Relaxed surfaces of ThAsSe (P4/nmm)

Miller indices refer to the conventional cell with roughly a = 4.1 Å, c = 8.6 Å. A slab's termination, or an adsorbate's site, needn't be the most stable one. Unless it was free, the lattice is the bulk crystal's, which may come from another functional.

A (001) slab (4 As, 4 Se and 4 Th atoms), relaxed in r2SCAN:
12
Lattice="4.1465 0 0 0 4.1465 0 0 0 30.4372" pbc="T T F"
Se 3.11 3.11 7.741
Th 1.037 1.037 8.753
As 3.11 1.037 10.955
As 1.037 3.11 10.955
Th 3.11 3.11 13.2
Se 1.037 1.037 14.097
Se 3.11 3.11 16.341
Th 1.037 1.037 17.238
As 3.11 1.037 19.483
As 1.037 3.11 19.483
Th 3.11 3.11 21.684
Se 1.037 1.037 22.696

A (111) slab (10 As, 10 Se and 10 Th atoms), relaxed in r2SCAN:
30
Lattice="5.864 0 0 2.932 9.015 0 0 0 28.029" pbc="T T F"
Th 5.864 1.853 8.088
Se 2.932 2.627 8.097
As 4.164 8.235 8.095
As 7.564 8.235 8.095
Se 5.864 4.748 8.889
Th 2.932 5.678 9.227
Th 2.932 0.522 10.475
Se 5.864 1.486 10.926
As 4.398 7.054 11.446
As 7.33 7.054 11.446
Se 2.932 3.588 11.568
Th 5.864 4.436 11.897
Th 2.932 8.794 13.438
Se 2.932 0.585 13.619
As 4.409 6.154 14.014
As 7.319 6.154 14.015
Se 5.864 2.708 14.41
Th 2.932 3.514 14.591
Th 5.864 7.872 16.132
Se 2.932 8.721 16.461
As 4.398 5.255 16.583
As 7.33 5.255 16.583
Se 2.932 1.807 17.103
Th 5.864 2.772 17.555
Th 2.932 6.631 18.802
Se 5.864 7.561 19.14
Se 5.864 0.666 19.932
Th 2.932 1.441 19.941
As 1.7 4.073 19.934
As 4.164 4.073 19.934

A (313) slab (18 As, 18 Se and 18 Th atoms), relaxed in r2SCAN:
54
Lattice="9.4798 0 0 -1.8137 12.9862 0 0 0 27.2707" pbc="T T F"
Se -0.086 11.331 7.978
As 5.441 11.589 8.248
Th -0.026 0.51 8.902
As 6.605 0.886 8.936
Se -0.23 7.299 9.008
As 5.35 7.833 9.191
Th 2.639 11.837 9.389
Th 7.644 9.683 9.778
Se 2.656 1.058 10.109
Se -0.292 3.263 10.127
As 5.371 3.727 10.346
Th 2.442 7.663 10.351
As 4.622 9.737 10.516
Th 7.561 5.735 10.881
Se 0.849 10.097 11.23
Th 2.487 3.605 11.504
As 4.596 5.754 11.479
Se 7.336 12.271 11.485
Th 7.252 1.761 12.023
As 3.542 12.453 12.036
Se 0.826 6.032 12.322
Se 7.391 8.319 12.501
As 3.703 8.405 12.802
Th 0.668 12.734 12.907
As 4.42 2.112 13.154
Th 5.52 10.706 13.367
Se 0.683 2.084 13.604
Se 7.394 4.34 13.667
Th 0.744 8.704 13.903
As 3.658 4.312 14.117
Th 5.596 6.677 14.363
As 2.561 11.005 14.469
Se -1.127 11.091 14.77
Se 7.251 0.392 14.949
Th 0.825 4.663 15.247
As 2.721 6.957 15.235
As 3.482 0.67 15.792
Th 5.591 2.819 15.767
Se 8.408 7.14 15.786
Se 5.415 9.314 16.041
Th 0.516 0.689 16.39
As 1.642 9.673 16.755
As 2.707 2.697 16.925
Th 3.822 11.747 16.92
Se 8.37 3.161 17.144
Se 5.421 5.366 17.162
Th 8.1 9.727 17.493
Th 3.625 7.573 17.882
As 0.914 11.577 18.079
As 1.473 5.538 18.335
Se 6.494 12.112 18.263
Th 8.104 5.914 18.368
As 0.823 7.821 19.023
Se 6.35 8.079 19.292

A (212) slab (14 As, 14 Se and 14 Th atoms), relaxed in r2SCAN:
42
Lattice="9.2718 0 0 1.8544 9.2967 0 0 0 27.5633" pbc="T T F"
Se 9.881 7.87 7.941
As 8.637 2.355 8.324
Th 3.112 9.295 8.563
As 2.684 2.582 8.745
Th 10.085 4.854 9.201
Se 5.978 8.648 9.428
As 4.987 2.978 9.576
Se 3.275 6.443 9.664
Th 6.851 0.55 9.881
As 7.861 3.39 10.565
Th 5.929 5.778 10.712
Se 0.422 0.317 11.284
Se 8.8 7.001 11.263
Th 3.295 1.431 11.597
As 1.642 3.901 11.801
As 4.058 4.242 12.514
Th 2.291 6.766 12.527
Se 6.05 0.913 12.844
Se 5.079 7.872 12.921
As 6.863 4.514 13.135
Th 8.866 2.378 13.379
Th 7.823 7.239 14.184
As 9.826 5.103 14.428
Se 2.338 1.745 14.642
Se 10.64 8.703 14.72
Th 5.127 2.851 15.037
As 3.359 5.375 15.049
As 5.775 5.716 15.762
Th 4.122 8.186 15.967
Se 5.141 0.003 16.28
Se 7.889 2.616 16.301
Th 1.488 3.838 16.851
As 8.828 6.227 16.999
Th 9.838 9.067 17.682
Se 4.142 3.174 17.899
As 2.43 6.639 17.988
Se 1.439 0.968 18.136
Th 6.604 4.763 18.363
As 4.734 7.035 18.818
Th 4.306 0.322 19
As 8.052 7.262 19.239
Se 6.808 1.747 19.622

A (201) slab (12 As, 12 Se and 12 Th atoms), relaxed in r2SCAN:
36
Lattice="4.1465 0 0 0 17.5467 0 0 0 28.2347" pbc="T T F"
Se 3.11 2.483 7.954
As 1.037 7.376 8.785
Th 3.11 5.45 8.943
As 3.11 16.158 9.078
Th 1.037 1.125 9.52
Se 3.11 10.741 9.761
Se 1.037 3.944 10.598
Th 3.11 13.581 10.691
As 1.037 15.896 10.693
Th 1.037 9.223 11.218
As 3.11 6.922 11.47
Se 3.11 1.263 11.808
Se 1.037 12.302 12.408
Th 3.11 4.215 12.79
As 3.11 15.354 12.948
As 1.037 6.547 13.114
Th 1.037 17.383 13.56
Se 3.11 9.73 13.68
Se 1.037 2.917 14.555
Th 3.11 12.812 14.675
As 3.11 6.101 15.121
As 1.037 14.84 15.287
Th 1.037 8.432 15.445
Se 3.11 0.346 15.826
Se 1.037 11.384 16.427
As 1.037 5.725 16.764
Th 3.11 3.424 17.017
As 3.11 14.298 17.542
Th 1.037 16.613 17.544
Se 3.11 8.703 17.637
Se 1.037 1.907 18.474
Th 3.11 11.523 18.714
As 1.037 14.037 19.156
Th 1.037 7.198 19.292
As 3.11 5.271 19.449
Se 1.037 10.165 20.28

A (213) slab (14 As, 14 Se and 14 Th atoms), relaxed in r2SCAN:
42
Lattice="9.2718 0 0 -1.8544 10.1795 0 0 0 25.7142" pbc="T T F"
As 6.875 1.077 7.671
Se 4.292 7.736 8.033
As 0.941 1.51 8.296
Se 1.21 5.368 8.507
Th 6.847 9.199 8.452
Th 8.187 3.497 8.565
As 3.161 2.188 9.133
Se 0.432 8.837 9.503
Th 3.921 5.192 9.604
Th 3.212 10.074 9.648
Se 6.951 6.348 9.896
As 5.843 2.844 10.286
Se 6.01 9.857 11.139
Th 0.413 6.343 11.159
Th 1.454 0.916 11.313
As -0.279 3.372 11.275
Se 3.221 7.484 11.459
As 2.215 3.856 11.805
As 5.025 4.205 12.269
Se 4.202 0.605 12.605
Th 6.008 7.119 12.722
Th 6.973 2.002 12.992
Se -0.493 8.515 13.109
As 7.956 4.916 13.445
As 1.494 5.264 13.909
Se 0.488 1.636 14.255
As 3.987 5.749 14.439
Th 2.255 8.204 14.401
Th 3.295 2.777 14.555
Se 5.116 9.443 14.575
As 7.137 6.277 15.428
Se 6.029 2.772 15.818
Th -0.212 3.929 16.11
Th -1.357 9.226 16.066
Se 3.277 0.283 16.211
As 0.547 6.932 16.581
Th 4.794 5.624 17.149
Se 2.499 3.753 17.207
Th 4.279 10.101 17.262
As 2.768 7.611 17.419
Se 8.689 1.385 17.681
As 6.106 8.044 18.043

A (101) slab (8 As, 8 Se and 8 Th atoms), relaxed in r2SCAN:
24
Lattice="4.1465 0 0 0 9.4798 0 0 0 29.6472" pbc="T T F"
Se 3.11 1.615 7.891
As 3.11 7.071 8.307
Th 1.037 9.469 9.207
Th 3.11 4.288 9.381
As 1.037 6.538 9.746
Se 1.037 2.608 10.756
Se 3.11 9.12 11.464
As 3.11 5.364 12.079
Th 3.11 2.37 12.939
Th 1.037 7.332 12.896
As 1.037 4.413 14.017
Se 1.037 0.695 14.415
Se 3.11 7.383 15.232
As 3.11 3.665 15.631
Th 1.037 5.708 16.708
Th 3.11 0.745 16.751
As 1.037 2.714 17.568
Se 1.037 8.438 18.184
Se 3.11 5.47 18.891
As 3.11 1.54 19.901
Th 1.037 3.79 20.266
Th 3.11 8.088 20.44
As 1.037 1.007 21.34
Se 1.037 6.463 21.756

A (212) slab (28 As, 28 Se and 28 Th atoms), relaxed in r2SCAN:
84
Lattice="9.4798 0 0 -3.6273 18.1853 0 0 0 27.5633" pbc="T T F"
Se 7.897 0.91 7.907
As -0.335 10.104 7.986
Se 3.521 11.815 8.092
As 2.243 1.051 8.306
Th -3.283 16.918 8.538
Th 7.87 7.698 8.62
As 1.087 6.854 8.729
As -0.464 16.102 8.864
Th 2.379 9.48 9.144
Th 4.992 0.215 9.224
Se 7.735 4.839 9.439
As 2.03 4.753 9.546
Se 4.988 7.424 9.493
Se 6.251 14.037 9.478
Se 3.39 16.198 9.596
Th 0.079 2.432 9.848
As 0.369 13.96 9.779
Th -1.491 11.65 10.084
Th 3.384 13.363 10.469
As 3.087 2.117 10.598
Th 4.931 4.57 10.626
As 1.272 11.296 11.109
Se 6.794 1.807 11.194
Se -3.197 17.833 11.239
Se -1.422 8.718 11.329
Se 5.133 10.956 11.344
Th 0.227 6.139 11.622
Th -1.542 15.285 11.7
As 2.277 8.288 11.866
As 0.582 17.428 11.899
Th 3.508 17.183 12.432
As 3.11 5.981 12.537
Th 5.222 8.231 12.459
As 1.405 14.978 12.563
Se 0.28 3.355 12.818
Se 6.874 5.702 12.856
Se 5.115 14.699 12.9
As 3.959 3.239 13.049
Se -1.51 12.475 13.006
As 2.192 12.405 13.274
Th 2.163 0.893 13.373
Th 0.398 9.92 13.569
Th 6.856 2.872 13.995
Th 5.092 11.899 14.19
As 5.062 0.387 14.289
As 3.296 9.553 14.514
Se 8.764 0.318 14.557
Se 0.381 7.091 14.707
Se 6.975 9.437 14.746
Se -1.488 16.278 14.664
As 4.145 6.811 15.026
As 2.223 16 15
Th 2.033 4.562 15.104
Th 0.119 13.795 15.132
As 4.978 4.504 15.698
As 3.045 13.55 15.664
Th 7.028 6.653 15.941
Th 5.169 15.692 15.864
Se 2.121 1.837 16.219
Se -0.803 4.075 16.235
Se 6.824 13.145 16.324
Se 0.461 10.985 16.369
As 5.983 1.496 16.454
Th 2.323 8.222 16.937
As 4.168 10.675 16.966
Th 0.244 17.615 17.095
Th 8.745 1.142 17.479
Th 7.176 10.36 17.715
As 3.259 17.018 17.785
As 5.225 8.04 18.017
Se 0.238 14.78 17.967
Se 2.266 5.368 18.071
Se -0.48 7.953 18.124
Se -2.624 16.94 18.085
Th 2.263 12.577 18.339
Th 4.876 3.312 18.419
As 4.092 14.876 18.699
As 6.168 5.939 18.834
Th -0.616 5.094 18.943
Th -2.569 14.06 19.025
As 5.012 11.742 19.257
Se 3.733 0.977 19.472
As 7.59 2.689 19.577
Se -0.642 11.882 19.656

A (211) slab (12 As, 12 Se and 12 Th atoms), relaxed in r2SCAN:
36
Lattice="9.2718 0 0 -3.7087 8.7242 0 0 0 26.4477" pbc="T T F"
As 6.816 0.08 8.036
Th 5.215 6.893 8.22
Se 5.175 3.901 8.483
Se -1.316 6.133 8.942
As 0.698 0.677 9.16
Th 7.75 2.669 9.583
Th 1.278 7.354 9.749
As 3.015 0.866 9.988
Se 1.278 4.206 10.244
Se 4.124 6.577 10.839
Th 4.037 3.496 11.148
As 5.807 1.085 11.193
Th -2.316 7.608 11.573
Se 6.931 4.524 11.999
As -0.456 1.299 12.09
Se 0.442 6.965 12.638
As 2.367 1.488 12.891
Th 0.471 3.94 13.073
Th 3.238 7.937 13.374
As 5.05 1.665 13.557
Se 3.266 4.913 13.81
As 7.874 1.854 14.358
Se 6.049 7.353 14.449
Th 6.025 4.27 14.874
As 1.611 2.068 15.255
Th -0.329 8.382 15.3
Se -0.415 5.3 15.609
Se 2.431 7.671 16.204
As 4.402 2.287 16.46
Th 2.431 4.523 16.699
Th 8.939 0.484 16.865
As 6.719 2.476 17.288
Se 5.025 5.744 17.506
Se -1.467 7.976 17.964
Th -1.506 4.985 18.228
As 0.601 3.073 18.411

A (211) slab (12 As, 12 Se and 12 Th atoms), relaxed in r2SCAN:
36
Lattice="9.2718 0 0 -3.7087 8.7242 0 0 0 26.0604" pbc="T T F"
Se 4.28 6.406 7.791
As 6.152 1.155 8.326
Th 4.409 3.596 8.702
Th -2.467 7.62 8.74
As 8.627 1.308 8.791
As 2.393 1.558 9.133
Se 7.074 4.636 9.268
Se 0.407 6.898 9.591
Th 0.474 3.72 10.317
Th 3.194 7.803 10.263
As 5.358 1.644 10.683
Se 3.259 4.841 11.086
Se 6.014 7.373 11.457
As 7.833 1.842 11.716
Th -0.452 8.592 11.997
Th 6.114 4.341 12.128
As 1.25 2.05 12.6
Se -0.424 5.4 12.835
Se 2.278 7.66 13.225
As 4.313 2.286 13.461
Th 5.012 8.719 13.932
Th 2.306 4.468 14.063
As 7.002 2.493 14.344
Se 5.112 5.687 14.603
Se -1.405 8.219 14.975
As 0.205 2.692 15.378
Th 5.089 0.615 15.743
Th -1.339 5.257 15.798
Se 1.447 6.161 16.47
Se 4.052 8.424 16.792
As 3.171 2.778 16.927
As 6.208 3.027 17.269
Th 4.322 5.44 17.32
Th 1.154 0.74 17.359
As -0.589 3.18 17.735
Se -2.426 6.654 18.27
